Relaxed point defects in Al5LiTe4 (I-4)

Each is one defect in a periodic cell, named by the atoms that it adds and removes. Nearby atoms may have rearranged, and its site needn't be the most stable one. Unless it was free, the lattice is the bulk crystal's, which may come from another functional.

One Li vacancy (Al30Li5Te24), relaxed in r2SCAN+rVV10:
59
Lattice="4.8654 4.8654 9.3317 -4.8654 -4.8654 9.3317 9.7308 -9.7308 18.6634" pbc="T T T"
Al -0.959 -1.769 4.699
Al 1.764 -0.953 7.737
Al 3.897 3.102 7.798
Te 2.914 1.011 9.224
Te 0.989 -2.905 9.442
Al 3.087 -3.914 10.848
Al -1.019 -1.746 10.893
Li 4.865 0 10.884
Te 1.964 -5.884 12.342
Te -1.964 -3.847 12.342
Te 3.854 -1.946 12.549
Te 5.876 1.946 12.549
Al 3.98 -6.676 13.991
Li 0 -4.865 13.983
Al 5.824 -3.096 14.031
Al 1.768 -0.946 13.968
Te 6.816 -1.017 15.457
Te 2.915 1.017 15.457
Al 4.884 -4.888 15.553
Te -1.007 -6.812 15.658
Te 1.007 -2.919 15.658
Al 0.969 -7.967 17.13
Al 6.679 -5.757 17.124
Al 3.102 -3.913 17.069
Li 4.865 0 17.112
Al 8.76 -1.825 17.172
Te 1.951 -5.876 18.556
Te 7.906 -3.907 18.646
Al 9.723 -9.718 18.658
Te 5.891 -7.774 18.767
Te 3.876 -1.96 18.774
Al 7.985 -8.72 20.219
Al 5.884 -3.119 20.225
Al 1.779 -0.952 20.179
Al 3.921 -6.644 20.254
Te 6.819 -10.727 21.662
Te 2.912 -8.735 21.662
Te 8.772 -6.696 21.794
Al 4.889 -4.865 21.78
Te 10.69 -3.035 21.794
Li 4.865 -9.731 23.334
Al 10.616 -7.92 23.322
Al 6.685 -5.86 23.275
Al 3.097 -3.92 23.3
Te 11.669 -5.869 24.765
Te 7.793 -3.861 24.765
Al 9.712 -9.709 24.885
Te 3.85 -11.671 24.996
Te 5.881 -7.79 24.996
Li 9.731 -4.865 26.447
Al 5.836 -12.771 26.503
Al 7.917 -8.84 26.455
Te 6.69 -10.689 27.978
Al 4.873 -4.878 27.989
Te 8.706 -6.822 28.099
Al 10.675 -7.952 29.585
Al 6.611 -5.876 29.55
Al 9.707 -9.731 31.112
Al 7.911 -8.736 32.607
